Relaxed surfaces of Ti2MgN3 (C2/m)

Miller indices refer to the conventional cell with roughly a = 5.2 Å, b = 9.0 Å, c = 5.2 Å, beta = 109.5°. A slab's termination, or an adsorbate's site, needn't be the most stable one. Unless it was free, the lattice is the bulk crystal's, which may come from another functional.

A (131) slab (10 Mg, 30 N and 20 Ti atoms), relaxed in r2SCAN:
60
Lattice="6.7229 0 0 2.7148 8.0571 0 0 0 23.2776" pbc="T T F"
Mg 7.384 2.003 7.329
N 5.316 2.711 7.347
N 4.034 5.284 7.333
Mg 4.705 7.369 7.331
N 2.775 1.375 7.398
N 8.062 4.085 7.409
N 6.787 6.682 7.404
N 9.335 8.003 7.388
Ti 4.706 0.66 7.525
Ti 3.407 3.355 7.529
Ti 6.052 4.696 7.542
Ti 8.737 6.046 7.543
N 4.698 0.645 9.449
Ti 2.651 1.314 9.52
N 0.709 2 9.536
Mg 5.392 2.666 9.535
N 3.335 3.333 9.493
N 6.092 4.706 9.482
Mg 4.037 5.38 9.528
N 8.723 6.044 9.451
N 4.725 7.408 9.524
Ti 0.079 0.034 9.578
Ti 1.349 3.941 9.555
Ti 6.674 6.732 9.585
N 0.027 0.009 11.632
Mg 4.718 0.681 11.647
N 2.678 1.37 11.599
Ti 3.382 3.361 11.639
N 1.362 4.011 11.608
Ti 6.092 4.71 11.606
Mg 2.047 6.041 11.63
N 6.737 6.714 11.646
Ti 4.74 7.39 11.639
Ti 7.396 2.012 11.671
N 5.403 2.711 11.669
N 4.087 5.352 11.679
Mg 2.728 1.342 13.75
Ti 5.416 2.781 13.722
Mg 1.373 4.056 13.743
N 6.056 4.722 13.741
Ti 6.686 6.688 13.7
Ti 2.806 8.047 13.693
N 4.765 0.678 13.827
N 7.396 2.017 13.796
N 3.43 3.389 13.785
Ti 4.114 5.408 13.757
N 2.067 6.078 13.828
N 4.755 7.371 13.753
Ti 4.751 0.676 15.735
Ti 0.713 2.026 15.735
Ti 3.358 3.367 15.748
Ti 2.059 6.062 15.752
N 6.701 0.04 15.873
N 2.731 1.438 15.944
N 5.426 2.637 15.869
N 1.449 4.011 15.931
Mg 6.104 4.719 15.948
N 3.99 5.348 15.88
N 6.867 6.776 15.889
Mg 4.775 7.411 15.947

A (10-1) slab (10 Mg, 30 N and 20 Ti atoms), relaxed in r2SCAN:
60
Lattice="6.0187 0 0 0 8.9919 0 0 0 23.2745" pbc="T T F"
Mg 1.507 1.499 7.333
N 3.043 3.059 7.33
N 3.043 5.933 7.33
Mg 1.507 7.492 7.333
N 3.096 0 7.404
N 5.908 0 7.372
N 5.984 3.042 7.408
N 5.984 5.95 7.408
Ti 4.506 1.479 7.518
Ti 1.529 4.496 7.525
Ti 4.499 4.496 7.547
Ti 4.506 7.513 7.518
N 4.521 1.481 9.448
N 4.521 7.511 9.448
Ti 2.915 0 9.548
N 1.478 1.477 9.522
Ti 0.032 2.945 9.544
Mg 3 2.984 9.527
N 1.46 4.496 9.478
N 4.558 4.496 9.497
Ti 0.032 6.047 9.544
Mg 3 6.008 9.527
N 1.478 7.515 9.522
Ti 0.03 0 9.568
N 0.003 0 11.633
N 2.947 0 11.642
Ti 1.475 1.518 11.637
Mg 4.484 1.498 11.637
N 5.994 3.023 11.609
Ti 1.475 4.496 11.637
Ti 4.484 4.496 11.637
N 5.994 5.968 11.609
Ti 1.475 7.474 11.637
Mg 4.484 7.494 11.637
N 2.975 3.023 11.666
N 2.975 5.968 11.666
Ti 0.035 0 13.727
Ti 2.92 0 13.706
Ti 2.917 2.945 13.73
Mg 5.968 2.984 13.748
Ti 2.917 6.047 13.73
Mg 5.968 6.008 13.748
N 1.471 1.477 13.752
N 4.448 1.481 13.827
N 1.489 4.496 13.797
N 4.41 4.496 13.778
N 1.471 7.515 13.752
N 4.448 7.511 13.827
Ti 1.42 4.496 15.749
Ti 4.469 4.496 15.728
Ti 4.462 1.479 15.756
Ti 4.462 7.513 15.756
N 3.061 0 15.903
N 5.872 0 15.87
Mg 1.443 1.499 15.942
N 2.984 3.042 15.867
N 5.925 3.059 15.945
N 2.984 5.95 15.867
N 5.925 5.933 15.945
Mg 1.443 7.492 15.942
